Relaxed point defects in Sc2Ti2O7 (C2/m)

Each is one defect in a periodic cell, named by the atoms that it adds and removes. Nearby atoms may have rearranged, and its site needn't be the most stable one. Unless it was free, the lattice is the bulk crystal's, which may come from another functional.

N in place of one O atom (NO111Sc32Ti32, charge -1), relaxed in r2SCAN:
176
Lattice="1.8537 8.8922 -10.1736 -1.8537 8.8922 10.1736 10.8751 0 10.1624" pbc="T T T"
Ti 3.125 8.92 -8.177
O 1.394 8.794 -7.553
O 3.966 8.906 -6.42
Sc 4.109 7.233 -5.1
Sc 4.117 10.557 -5.096
Sc 0.928 11.658 -5.095
O 2.194 7.353 -4.073
O 2.198 10.422 -4.062
O 1.106 4.446 -3.743
O 4.289 8.888 -3.717
O 1.103 13.33 -3.735
Ti 2.182 8.886 -3.073
Ti 8.549 8.891 -3.081
O 3.641 4.467 -2.567
O 6.828 8.891 -2.551
O 3.647 13.312 -2.56
Ti 1.917 4.451 -2.026
Ti 5.109 8.889 -2.015
Ti 1.926 13.315 -2.029
O 3 8.889 -1.362
O 9.356 8.888 -1.372
O 1.906 2.902 -1.084
O 1.915 14.853 -1.06
O 1.916 5.988 -1.017
O 5.092 7.348 -1.026
O 5.093 10.429 -1.023
O 1.905 11.779 -1.027
Sc 0.029 2.751 0.024
Sc 6.365 6.11 -0.005
Sc 3.183 7.22 -0.002
Sc 9.548 7.224 -0.012
Sc 3.182 10.554 -0.003
Sc 9.554 10.559 -0.009
Sc 6.368 11.667 -0.004
Sc 0.012 15.018 -0.014
O 1.271 16.255 0.942
O 4.456 2.913 1.024
O 4.462 5.989 1.018
O 7.637 7.349 1.014
O 1.272 7.357 1.015
O 1.273 10.434 1.022
O 7.639 10.43 1.017
O 4.458 11.789 1.017
O 4.451 14.857 1.004
N 1.283 1.58 1.093
O 9.732 8.886 1.349
O 6.55 4.446 1.359
O 0.169 4.474 1.363
O 3.365 8.891 1.362
O 0.184 13.338 1.359
O 6.548 13.334 1.358
Ti 4.438 4.445 2.01
Ti 1.255 8.891 2.008
Ti 7.628 8.889 2.005
Ti 4.439 13.331 2.004
O 2.723 4.469 2.549
O 5.903 8.889 2.535
O 2.72 13.328 2.539
Ti 1.001 4.437 3.064
Ti 7.366 4.445 3.068
Ti 4.185 8.889 3.07
Ti 10.568 8.868 3.063
Ti 1 13.336 3.07
Ti 7.367 13.337 3.068
O 5.261 4.443 3.721
O 2.072 8.889 3.717
O 8.425 8.887 3.718
O 5.256 13.337 3.717
O 4.182 1.552 4.061
O 0.988 2.937 4.112
O 7.353 2.906 4.059
O 0.975 5.985 4.051
O 7.344 5.983 4.061
O 4.161 7.348 4.057
O 10.489 7.319 4.058
O 4.165 10.429 4.059
O 10.528 10.418 4.06
O 0.981 11.794 4.058
O 7.346 11.795 4.056
O 0.985 14.871 4.063
O 7.349 14.876 4.061
O 4.171 16.229 4.059
Sc 5.444 2.776 5.082
Sc 5.434 6.111 5.08
Sc 11.795 6.116 5.063
Sc 2.249 7.218 5.08
Sc 8.613 7.223 5.082
Sc 2.252 10.555 5.083
Sc 8.623 10.55 5.07
Sc -0.927 11.672 5.082
Sc 5.436 11.67 5.079
Sc 5.438 15.003 5.082
O 6.719 1.542 6.107
O 3.546 2.895 6.115
O 9.897 2.903 6.096
O 3.524 5.976 6.096
O 9.889 5.992 6.111
O 0.344 7.343 6.096
O 6.699 7.352 6.104
O 0.345 10.425 6.093
O 6.708 10.432 6.099
O 3.525 11.802 6.095
O 9.889 11.789 6.097
O 3.536 14.884 6.105
O 9.892 14.871 6.093
O 6.713 16.242 6.103
O 5.623 4.449 6.446
O 2.436 8.889 6.441
O 8.796 8.891 6.445
O 5.62 13.333 6.444
Ti 3.514 4.437 7.092
Ti 9.876 4.448 7.089
Ti 0.327 8.886 7.091
Ti 6.68 8.894 7.093
Ti 3.505 13.343 7.09
Ti 9.872 13.331 7.083
O 8.153 4.445 7.621
O 4.966 8.897 7.623
O 11.335 8.889 7.624
O 8.152 13.332 7.619
Ti 6.438 4.445 8.157
Ti 3.239 8.893 8.166
Ti 9.613 8.894 8.153
Ti 6.433 13.332 8.156
O 4.327 4.44 8.805
O 10.698 4.478 8.78
O 1.142 8.88 8.794
O 7.501 8.896 8.803
O 4.323 13.338 8.803
O 10.691 13.324 8.788
O 9.583 1.543 9.125
O 6.418 2.905 9.145
O 6.416 5.987 9.145
O 3.24 7.344 9.139
O 9.59 7.359 9.144
O 3.243 10.423 9.15
O 9.595 10.433 9.145
O 6.414 11.794 9.146
O 6.418 14.873 9.144
O 9.589 16.239 9.127
Sc 4.502 6.114 10.165
Sc 10.871 6.112 10.155
Sc 1.308 7.218 10.165
Sc 7.684 7.228 10.167
Sc 1.263 10.557 10.212
Sc 7.684 10.559 10.169
Sc 4.493 11.662 10.169
Sc 10.874 11.673 10.16
O 8.951 2.908 11.189
O 8.953 5.992 11.178
O 5.775 7.353 11.19
O 5.779 10.432 11.194
O 8.964 11.795 11.184
O 8.967 14.876 11.174
O 1.547 8.838 11.541
O 7.872 8.893 11.529
Ti 8.95 4.447 12.165
Ti 5.755 8.892 12.187
Ti 8.95 13.34 12.165
O 7.227 4.452 12.708
O 4.054 8.892 12.739
O 10.409 8.892 12.702
O 7.231 13.338 12.706
Ti 8.69 8.889 13.236
Ti 2.314 8.888 13.254
O 9.758 4.435 13.879
O 6.589 8.89 13.893
O 9.766 13.338 13.874
O 8.674 7.348 14.225
O 8.676 10.43 14.224
Sc 9.948 6.101 15.238
Sc 6.768 7.223 15.254
Sc 6.771 10.559 15.255
O 6.946 8.891 16.611
O 9.481 8.886 17.776
Ti 7.765 8.896 18.324

Cr in place of one Ti atom (CrO42Sc12Ti11, charge +2), loosely relaxed in r2SCAN:
66
Lattice="-0.9268 8.8922 5.0868 -0.9268 -8.8922 5.0868 9.5466 4.4461 -0.0084" pbc="T T T"
O 4.469 2.905 1.017
O 1.229 1.384 1.138
O 3.421 -0.001 1.298
O 6.579 4.463 1.346
Cr 1.11 -0.004 2.043
Ti 4.398 4.441 1.985
O -0.426 -0.01 2.501
O 5.942 0 2.586
O 2.718 4.51 2.594
Ti 4.219 0.009 3.003
Ti 1.013 -4.503 3.119
Ti 7.199 4.442 3.106
Ti 0.986 4.498 3.124
O 1.938 0.008 3.531
O 8.445 -0.034 3.745
O 5.293 4.439 3.694
O 8.433 8.928 3.741
O 7.35 -2.901 4.048
O 4.092 -1.505 4.031
O 4.091 1.527 4.025
O 7.383 2.905 4.031
O 4.185 7.335 4.024
O 0.982 -2.935 4.05
O 0.975 2.932 4.054
O 7.398 5.965 4.051
O 0.966 -6.022 4.191
O 0.963 6.017 4.194
Sc 2.349 -7.259 5.043
Sc 5.424 -2.751 5.039
Sc 2.353 7.248 5.049
Sc -0.919 -2.795 5.102
Sc 2.251 -1.716 5.085
Sc 8.574 -1.646 5.071
Sc 2.255 1.722 5.104
Sc 5.415 2.734 5.084
Sc -0.914 2.791 5.108
Sc 5.45 6.126 5.112
Sc 8.579 10.536 5.078
Sc 5.459 11.677 5.064
O 3.523 -2.932 6.061
O 0.356 -1.553 6.097
O 6.703 -1.54 6.098
O 6.71 1.521 6.073
O 0.364 1.557 6.107
O 3.54 2.906 6.095
O 3.562 6.008 6.13
O 6.72 7.364 6.094
O 6.718 10.441 6.119
O 0.312 7.493 6.235
O 2.453 -0.005 6.376
O 5.626 4.424 6.425
O -0.741 -4.457 6.49
O -0.74 4.451 6.49
Ti 0.329 -0.002 7.072
Ti 6.704 -0.001 7.092
Ti 3.516 4.45 7.101
Ti 6.729 8.894 7.1
O -1.38 0.007 7.619
O 4.984 0.004 7.614
O 1.796 4.381 7.646
Ti 3.264 -0.005 8.106
Ti 6.447 4.45 8.137
O 1.177 -0.005 8.766
O 4.338 4.457 8.795
O 3.259 1.537 9.119
O 6.438 2.923 9.158

Cr in place of one Ti atom (CrO42Sc12Ti11, charge -2, atomic moments summing to 3.5 μB), loosely relaxed in r2SCAN:
66
Lattice="-0.9268 8.8922 5.0868 -0.9268 -8.8922 5.0868 9.5466 4.4461 -0.0084" pbc="T T T"
O 4.441 2.946 0.993
O 1.365 1.813 1.113
O 3.343 0.004 1.341
O 6.541 4.442 1.34
Cr 1.326 0.014 1.909
Ti 4.454 4.471 2.01
O -0.449 0.025 2.474
O 5.849 -0.03 2.533
O 2.717 4.489 2.502
Ti 0.985 -4.454 3.04
Ti 0.999 4.449 3.042
Ti 7.466 4.459 3.021
Ti 4.078 -0.011 3.093
O 8.426 0.021 3.703
O 5.227 4.451 3.724
O 8.433 8.873 3.702
O 2.138 -0.009 3.804
O 0.941 -6.04 3.933
O 4.17 -1.602 4.024
O 4.187 1.571 4.033
O 7.356 2.907 4.044
O 0.955 6.026 3.953
O 7.337 6.006 4.047
O 1.003 -2.97 4.124
O 7.365 -2.921 4.079
O 1.012 2.967 4.126
O 4.181 7.37 4.095
Sc 2.184 -7.195 5.119
Sc -0.889 -6.117 5.124
Sc 5.447 -2.784 5.08
Sc 2.257 -1.653 5.069
Sc 2.256 1.638 5.064
Sc 8.619 1.678 5.059
Sc 5.454 2.792 5.055
Sc -0.888 6.114 5.135
Sc 5.44 6.1 5.072
Sc 2.182 7.202 5.123
Sc 8.616 7.217 5.064
Sc 5.437 11.672 5.091
O 3.566 -2.856 6.144
O 0.337 -1.528 6.096
O 6.692 -1.522 6.097
O 0.334 1.513 6.083
O 6.705 1.561 6.105
O 3.553 2.865 6.125
O 3.504 5.926 6.063
O 6.701 7.322 6.123
O 6.686 10.409 6.107
O 0.431 7.102 6.197
O -0.772 -4.412 6.435
O -0.755 4.407 6.43
O 5.627 4.441 6.449
O 2.424 -0.007 6.493
Ti 0.338 -0.004 7.107
Ti 6.682 0.014 7.093
Ti 3.511 4.413 7.088
Ti 6.628 8.873 7.109
O -1.391 -0.011 7.631
O 4.961 0.025 7.623
O 1.799 4.407 7.637
Ti 3.241 0.009 8.197
Ti 6.443 4.439 8.17
O 1.124 0.003 8.833
O 4.338 4.44 8.8
O 3.236 1.556 9.158
O 6.43 2.911 9.172

Cr in place of one Ti atom (CrO42Sc12Ti11, charge -1, atomic moments summing to 2.7 μB), loosely relaxed in r2SCAN:
66
Lattice="-0.9268 8.8922 5.0868 -0.9268 -8.8922 5.0868 9.5466 4.4461 -0.0084" pbc="T T T"
O 1.246 1.485 0.912
O 4.45 2.903 1.024
O 3.339 -0.007 1.399
O 6.56 4.436 1.355
Cr 1.345 -0.009 2.017
Ti 4.458 4.441 2.021
O 5.877 -0.004 2.534
O 2.722 4.425 2.52
O -0.406 -0.001 2.59
Ti 7.467 4.449 3.046
Ti 0.988 -4.427 3.058
Ti 4.15 -0.001 3.106
Ti 1.005 4.424 3.057
O 8.435 0.013 3.7
O 5.243 4.45 3.731
O 8.441 8.879 3.7
O 2.113 0.004 3.811
O 7.325 -2.899 4.035
O 0.992 5.959 4.039
O 0.991 -5.957 4.051
O 0.988 -2.896 4.061
O 4.174 -1.56 4.07
O 4.184 1.557 4.069
O 0.989 2.9 4.072
O 7.353 2.903 4.061
O 7.347 5.997 4.059
O 4.164 7.361 4.075
Sc 2.207 -7.227 5.104
Sc -0.916 -6.147 5.087
Sc -0.926 -2.779 5.077
Sc 5.44 -2.792 5.093
Sc 2.257 -1.653 5.095
Sc 2.257 1.652 5.094
Sc 5.457 2.791 5.074
Sc -0.926 6.139 5.082
Sc 5.441 6.113 5.068
Sc 2.205 7.228 5.092
Sc 8.618 7.224 5.07
Sc 5.427 11.673 5.085
O 0.309 7.408 5.976
O 3.541 -2.901 6.128
O 6.712 -1.553 6.108
O 0.344 -1.546 6.122
O 0.341 1.541 6.123
O 6.72 1.538 6.104
O 3.539 2.9 6.119
O 3.515 5.979 6.09
O 6.707 7.355 6.104
O 6.7 10.437 6.102
O -0.744 -4.46 6.435
O -0.748 4.454 6.435
O 5.621 4.454 6.444
O 2.431 -0.003 6.482
Ti 0.329 -0.002 7.109
Ti 6.696 -0.008 7.089
Ti 3.506 4.448 7.089
Ti 6.668 8.897 7.094
O 4.974 0.003 7.621
O 8.151 4.439 7.626
O 1.782 4.461 7.606
Ti 3.257 0.005 8.179
Ti 6.428 4.444 8.152
O 1.142 0.004 8.817
O 4.315 4.448 8.804
O 6.386 2.888 9.114
O 3.229 1.543 9.158

Cr in place of one Ti atom (CrO112Sc32Ti31, atomic moments summing to 1.8 μB), loosely relaxed in r2SCAN:
176
Lattice="1.8537 8.8922 -10.1736 -1.8537 8.8922 10.1736 10.8751 0 10.1624" pbc="T T T"
Cr 3.163 8.892 -8.182
O 1.449 8.892 -7.657
O 3.896 8.892 -6.507
Sc 0.928 6.107 -5.086
Sc 4.1 7.218 -5.102
Sc 4.098 10.566 -5.102
Sc 0.928 11.677 -5.086
O 2.203 7.349 -4.069
O 2.204 10.437 -4.068
O 4.293 8.892 -3.751
O 1.111 4.433 -3.71
O 1.111 13.351 -3.71
Ti 2.185 8.892 -3.086
Ti 8.548 8.892 -3.087
O 6.827 8.892 -2.559
O 0.47 8.892 -2.543
Ti 1.923 4.424 -1.997
Ti 5.107 8.892 -2.032
Ti 1.923 13.359 -1.997
O 3.003 8.892 -1.377
O 9.365 8.892 -1.377
O 1.898 2.89 -0.984
O 1.911 5.97 -1.02
O 5.092 7.354 -1.037
O 5.092 10.429 -1.037
O 1.91 11.812 -1.022
O 1.9 14.893 -0.983
Sc 0.002 6.106 -0.001
Sc 6.368 6.121 -0.009
Sc 3.184 7.224 -0.011
Sc 9.548 7.228 -0.006
Sc 3.184 10.56 -0.011
Sc 9.548 10.555 -0.006
Sc 0.002 11.678 -0.001
Sc 6.368 11.663 -0.009
O 4.46 2.907 1.018
O 4.459 5.99 1.012
O 1.277 7.352 1.013
O 7.645 7.353 1.015
O 1.277 10.432 1.014
O 7.647 10.432 1.016
O 4.458 11.795 1.01
O 4.462 14.879 1.02
O 1.281 1.493 1.052
O 1.28 16.292 1.052
O 9.744 8.892 1.346
O 0.184 4.438 1.368
O 6.548 4.451 1.356
O 3.372 8.892 1.353
O 0.184 13.346 1.368
O 6.548 13.332 1.355
Ti 4.44 4.451 2.003
Ti 1.261 8.892 2.006
Ti 7.644 8.892 2.01
Ti 4.44 13.333 2.003
O 2.72 4.451 2.535
O -0.459 8.892 2.542
O 5.918 8.892 2.542
O 2.72 13.332 2.535
Ti 10.632 8.892 3.039
Ti 7.364 4.444 3.068
Ti 1.002 4.46 3.078
Ti 4.197 8.892 3.062
Ti 1.003 13.323 3.078
Ti 7.364 13.339 3.068
O 5.254 4.448 3.715
O 2.08 8.892 3.715
O 8.459 8.892 3.713
O 5.255 13.336 3.715
O 10.553 7.349 4.05
O 4.149 1.534 4.061
O 0.984 2.926 4.073
O 7.339 2.902 4.055
O 0.982 6.001 4.062
O 7.354 5.983 4.056
O 4.172 7.353 4.058
O 4.173 10.429 4.059
O 10.554 10.434 4.05
O 0.981 11.781 4.061
O 7.353 11.799 4.055
O 0.986 14.856 4.074
O 7.34 14.88 4.057
O 4.149 16.249 4.061
Sc 5.43 2.778 5.078
Sc -0.926 6.122 5.093
Sc 5.446 6.116 5.081
Sc 2.263 7.23 5.082
Sc 8.642 7.227 5.063
Sc 2.263 10.554 5.082
Sc 8.642 10.557 5.063
Sc -0.926 11.662 5.093
Sc 5.446 11.667 5.081
Sc 5.43 15.006 5.079
O 6.708 1.54 6.096
O 3.514 2.913 6.096
O 9.891 2.902 6.099
O 3.534 5.99 6.104
O 9.899 5.979 6.098
O 0.354 7.352 6.114
O 6.725 7.353 6.094
O 0.355 10.433 6.115
O 6.726 10.432 6.095
O 3.533 11.795 6.103
O 9.898 11.807 6.096
O 3.515 14.872 6.099
O 9.892 14.884 6.1
O 6.707 16.245 6.095
O 5.617 4.442 6.443
O 2.446 8.892 6.447
O 8.816 8.892 6.438
O 5.618 13.342 6.443
Ti 9.878 4.44 7.092
Ti 3.506 4.45 7.094
Ti 0.334 8.892 7.102
Ti 6.708 8.892 7.082
Ti 3.506 13.334 7.094
Ti 9.878 13.345 7.092
O 8.157 4.443 7.621
O 1.789 4.472 7.642
O -1.388 8.892 7.633
O 4.985 8.892 7.615
O 1.789 13.312 7.643
O 8.157 13.341 7.621
Ti 6.438 4.441 8.153
Ti 3.27 8.891 8.154
Ti 9.625 8.892 8.151
Ti 6.438 13.341 8.153
O 4.329 4.443 8.802
O 10.69 4.428 8.809
O 1.156 8.892 8.809
O 7.518 8.892 8.798
O 4.329 13.341 8.802
O 10.69 13.356 8.809
O 9.605 1.536 9.147
O 6.419 2.901 9.14
O 6.423 5.981 9.146
O 9.607 7.348 9.139
O 3.245 7.354 9.15
O 9.607 10.434 9.14
O 6.422 11.801 9.145
O 6.42 14.881 9.142
O 9.604 16.247 9.146
O 3.247 10.428 9.151
Sc 10.866 2.76 10.187
Sc 4.516 6.108 10.167
Sc 1.343 7.232 10.175
Sc 7.697 7.224 10.162
Sc 1.343 10.552 10.175
Sc 7.696 10.559 10.162
Sc 4.516 11.675 10.167
Sc 10.866 15.023 10.187
O 8.964 2.909 11.188
O 8.971 5.988 11.187
O 5.786 7.351 11.186
O 5.786 10.432 11.187
O 8.97 11.798 11.185
O 8.965 14.877 11.189
O 1.501 8.892 11.532
O 7.876 8.892 11.526
Ti 8.949 4.451 12.18
Ti 5.763 8.892 12.175
Ti 8.949 13.334 12.18
O 7.231 4.456 12.711
O 4.039 8.89 12.703
O 7.231 13.328 12.711
Ti 2.32 8.892 13.24
Ti 8.695 8.892 13.235
O 9.767 4.459 13.89
O 6.581 8.892 13.884
O 9.767 13.325 13.89
O 8.674 7.354 14.229
O 8.675 10.428 14.23
Sc 6.764 7.225 15.248
Sc 6.763 10.559 15.248
O 6.949 8.892 16.613
Ti 7.766 8.891 18.324

Cr in place of one Ti atom (CrO112Sc32Ti31, charge +1, atomic moments summing to 0.9 μB), relaxed in r2SCAN:
176
Lattice="1.8537 8.8922 -10.1736 -1.8537 8.8922 10.1736 10.8751 0 10.1624" pbc="T T T"
Cr 3.068 8.891 -8.145
O 1.439 8.895 -7.686
O 3.812 8.894 -6.567
Sc 0.929 6.091 -5.075
Sc 4.095 7.188 -5.086
Sc 4.095 10.597 -5.086
Sc 0.929 11.695 -5.075
O 2.2 7.344 -4.073
O 2.201 10.444 -4.071
O 4.285 8.892 -3.776
O 1.108 4.429 -3.704
O 1.108 13.356 -3.704
Ti 2.178 8.893 -3.094
Ti 8.537 8.893 -3.095
O 6.816 8.892 -2.57
Ti 1.919 4.408 -1.988
Ti 5.098 8.892 -2.045
Ti 1.919 13.375 -1.988
O 2.996 8.893 -1.39
O 9.353 8.893 -1.38
O 1.904 5.96 -1.028
O 5.084 7.354 -1.049
O 5.085 10.428 -1.048
O 1.903 11.822 -1.029
O 1.889 2.884 -0.941
O 1.889 14.899 -0.939
Sc 6.358 6.12 -0.021
Sc 3.178 7.223 -0.02
Sc 9.536 7.222 -0.023
Sc 3.178 10.561 -0.019
Sc 9.536 10.562 -0.022
Sc 6.359 11.665 -0.021
O 4.468 2.897 1.025
O 4.452 5.989 1.001
O 1.273 7.352 1.003
O 7.638 7.363 1
O 1.273 10.434 1.004
O 7.639 10.423 1.001
O 4.452 11.796 1.001
O 4.469 14.888 1.027
O 1.245 1.423 1.063
O 1.242 16.363 1.062
O 6.544 4.454 1.349
O 3.369 8.892 1.347
O 9.757 8.892 1.349
O 6.544 13.33 1.349
O 0.176 4.43 1.366
O 0.176 13.354 1.365
Ti 4.433 4.452 1.996
Ti 1.258 8.893 1.996
Ti 7.617 8.893 1.997
Ti 4.433 13.333 1.997
O 2.712 4.447 2.526
O 9.077 4.439 2.538
O -0.459 8.892 2.537
O 2.712 13.337 2.525
O 5.913 8.892 2.552
Ti 7.355 4.446 3.063
Ti 0.997 4.467 3.072
Ti 4.18 8.892 3.063
Ti 10.528 8.892 3.066
Ti 0.997 13.318 3.072
Ti 7.355 13.338 3.063
O 5.245 4.45 3.708
O 2.075 8.893 3.709
O 8.482 8.893 3.698
O 5.245 13.335 3.709
O 4.111 1.521 4.05
O 7.325 2.903 4.047
O 7.346 11.794 4.049
O 7.325 14.88 4.049
O 0.974 2.927 4.061
O 0.977 6.005 4.059
O 7.346 5.989 4.05
O 4.164 7.353 4.055
O 10.564 7.362 4.051
O 4.164 10.43 4.055
O 10.566 10.42 4.054
O 0.977 11.779 4.058
O 0.975 14.858 4.062
O 4.11 16.265 4.051
Sc 5.415 2.775 5.065
Sc 5.44 6.116 5.075
Sc 2.256 7.232 5.08
Sc 8.627 7.217 5.076
Sc 2.256 10.553 5.08
Sc 8.626 10.568 5.076
Sc 5.44 11.668 5.075
Sc 5.415 15.01 5.066
O 6.692 1.537 6.082
O 3.499 2.931 6.091
O 9.886 2.899 6.094
O 3.534 6.006 6.11
O 9.894 5.971 6.084
O 0.347 7.353 6.116
O 6.724 7.352 6.092
O 0.347 10.434 6.117
O 6.724 10.434 6.093
O 3.533 11.781 6.108
O 9.892 11.816 6.082
O 3.499 14.856 6.093
O 9.886 14.888 6.095
O 6.692 16.249 6.082
O 5.608 4.438 6.432
O 2.438 8.892 6.445
O 8.809 8.892 6.433
O 5.608 13.346 6.432
Ti 9.871 4.433 7.085
Ti 3.499 4.469 7.095
Ti 0.325 8.893 7.102
Ti 6.707 8.893 7.082
Ti 3.499 13.317 7.095
Ti 9.87 13.353 7.085
O 8.151 4.443 7.61
O 4.984 8.892 7.614
O 11.338 8.892 7.604
O 8.151 13.342 7.61
O 1.784 4.503 7.652
O 1.784 13.282 7.652
Ti 6.431 4.443 8.142
Ti 3.268 8.892 8.143
Ti 9.622 8.892 8.149
Ti 6.431 13.34 8.142
O 4.325 4.449 8.797
O 10.681 4.415 8.807
O 1.153 8.892 8.808
O 7.519 8.892 8.794
O 4.325 13.336 8.797
O 10.681 13.37 8.807
O 9.59 1.539 9.134
O 6.411 2.903 9.131
O 6.421 5.981 9.138
O 9.607 7.346 9.134
O 3.242 7.353 9.143
O 3.243 10.429 9.145
O 9.607 10.436 9.135
O 6.42 11.801 9.136
O 6.411 14.879 9.133
O 9.589 16.243 9.132
Sc 10.837 2.773 10.17
Sc 4.52 6.107 10.164
Sc 10.872 6.104 10.16
Sc 1.369 7.239 10.168
Sc 7.698 7.22 10.155
Sc 1.367 10.544 10.17
Sc 7.698 10.564 10.156
Sc 4.519 11.676 10.164
Sc 10.872 11.68 10.16
Sc 10.835 15.01 10.169
O 8.952 2.904 11.189
O 8.969 5.985 11.185
O 5.79 7.352 11.18
O 5.791 10.434 11.182
O 8.968 11.803 11.183
O 8.953 14.883 11.19
O 1.505 8.89 11.527
O 7.876 8.892 11.521
Ti 8.939 4.45 12.181
Ti 5.791 8.893 12.163
Ti 8.939 13.336 12.181
O 7.223 4.454 12.712
O 4.061 8.892 12.713
Ti 2.354 8.892 13.21
Ti 8.698 8.892 13.233
O 9.76 4.46 13.89
O 6.583 8.893 13.879
O 9.761 13.326 13.889
O 8.67 7.356 14.226
O 8.67 10.428 14.227
Sc 6.753 7.223 15.24
Sc 6.754 10.563 15.24
Sc 9.944 6.127 15.251
Sc 9.944 11.659 15.251
O 6.937 8.892 16.604
O 9.479 8.892 17.799
Ti 7.754 8.892 18.311

Sr in place of one Sc atom (O42Sc11SrTi12, charge +1), loosely relaxed in r2SCAN:
66
Lattice="-0.9268 8.8922 5.0868 -0.9268 -8.8922 5.0868 9.5466 4.4461 -0.0084" pbc="T T T"
Sc 3.451 1.35 0.245
O 1.626 1.144 1.04
O 4.466 2.842 1.09
O 6.494 4.432 1.336
O 3.695 -0.297 1.406
Ti 4.396 4.408 2.025
Ti 1.272 -0.256 2.13
O 9.063 4.469 2.286
Ti 1.163 -3.659 2.625
O 2.701 4.427 2.636
O 6.143 0.025 2.913
Ti 7.373 4.429 3.014
Ti 4.354 -0.035 3.147
Ti 0.955 4.487 3.079
O 0.454 -5.108 3.726
O 8.688 0.05 3.677
O 5.295 4.424 3.686
O 8.399 8.898 3.698
O 6.962 -2.824 3.818
O 2.05 0.036 3.763
O 0.878 -2.467 3.986
O 4.125 1.574 3.981
O 0.926 2.907 4.034
O 7.404 2.903 4.003
O 0.913 6.07 4.023
O 4.197 7.275 3.969
O 4.086 -1.517 4.137
O 7.404 5.917 4.063
Sc 2.219 1.688 5.049
Sc 5.444 2.736 5.012
Sc 5.465 6.056 5.027
Sc 2.359 7.09 5.017
Sc 8.566 10.553 4.962
Sc 5.317 -2.817 5.074
Sc -0.92 2.767 5.062
Sc 5.436 11.683 5.07
Sr -0.933 -6.425 5.208
Sc -0.914 -2.712 5.17
Sc 2.224 -1.582 5.196
O 6.691 1.513 6.009
O 3.576 5.855 6.005
O 6.659 7.372 6.033
O 6.648 10.375 6.05
O 3.405 -2.985 6.076
O 0.347 1.564 6.127
O 3.541 2.825 6.102
O 6.457 -1.59 6.228
O 0.284 -1.503 6.269
O -0.802 4.49 6.317
O 5.643 4.376 6.399
O 0.448 6.899 6.425
O -0.795 -4.36 6.511
O 2.418 0.049 6.481
Ti 6.754 8.863 7.029
Ti 6.664 -0.009 7.058
Ti 3.556 4.355 7.053
Ti 0.301 0.07 7.192
O 1.819 4.495 7.649
O 4.976 0.182 7.665
O -1.37 0.262 7.852
Ti 3.284 -0.008 8.149
Ti 6.385 4.508 8.12
O 4.243 4.327 8.772
O 1.191 -0.027 8.87
O 3.271 1.483 9.212
O 6.437 3.022 9.214

Sr in place of one Sc atom (O42Sc11SrTi12, charge +3), loosely relaxed in r2SCAN:
66
Lattice="-0.9268 8.8922 5.0868 -0.9268 -8.8922 5.0868 9.5466 4.4461 -0.0084" pbc="T T T"
O 4.598 2.813 1.095
O 3.294 0.142 1.318
O 2.013 0.927 1.252
O 6.477 4.492 1.372
Ti 4.383 4.365 2.059
O 9.003 4.617 2.2
Ti 1.09 -0.458 2.28
O 5.806 -0.046 2.451
O 2.684 4.2 2.559
Ti 0.955 4.397 3.045
Ti 1.023 -4.341 3.081
Ti 7.313 4.467 3.057
Ti 4.163 -0.004 3.161
O 8.467 0.006 3.672
O 5.264 4.457 3.716
O 8.404 8.865 3.716
O 2.024 -0.023 3.804
O 0.869 -2.657 3.907
O 0.884 2.822 4.002
O 7.362 2.92 3.999
O 0.985 5.997 3.967
O 4.213 7.411 4.042
O 1.19 -5.823 4.142
O 4.047 -1.522 4.143
O 7.349 5.971 4.061
O 4.162 1.472 4.161
Sc 2.257 7.199 4.939
Sc 5.425 2.788 5.046
Sr -0.899 -6.578 5.067
Sc 8.579 1.641 5.069
Sc 2.192 1.714 5.082
Sc -0.88 6.002 5.088
Sc 5.465 6.172 5.063
Sc 8.606 7.216 5.086
Sc 2.139 -1.653 5.178
Sc 5.546 11.649 5.197
Sc 5.181 -2.646 5.348
O 3.432 3.055 5.995
O 3.534 6.056 6.047
O 6.576 -1.471 6.057
O 3.339 -2.929 6.223
O 0.201 -1.466 6.169
O 0.332 1.569 6.153
O 6.743 1.709 6.195
O 0.467 7.119 6.182
O 6.733 7.332 6.157
O 6.8 10.456 6.184
O 5.617 4.415 6.393
O -0.794 -4.424 6.471
O 2.364 0.027 6.476
O -0.66 4.401 6.455
Ti 3.496 4.543 7.016
Ti 0.36 0.064 7.143
Ti 6.724 0.054 7.062
Ti 6.673 8.884 7.13
O 4.966 0.045 7.502
O 1.902 4.616 7.806
Ti 6.599 4.108 7.929
O -1.327 0.34 8.014
Ti 3.31 0.049 8.12
O 1.23 0.067 8.824
O 4.413 4.617 8.869
O 5.653 5.465 8.934
O 3.389 1.672 9.038
O 6.425 2.746 9.076
Sc 1.584 1.82 9.983
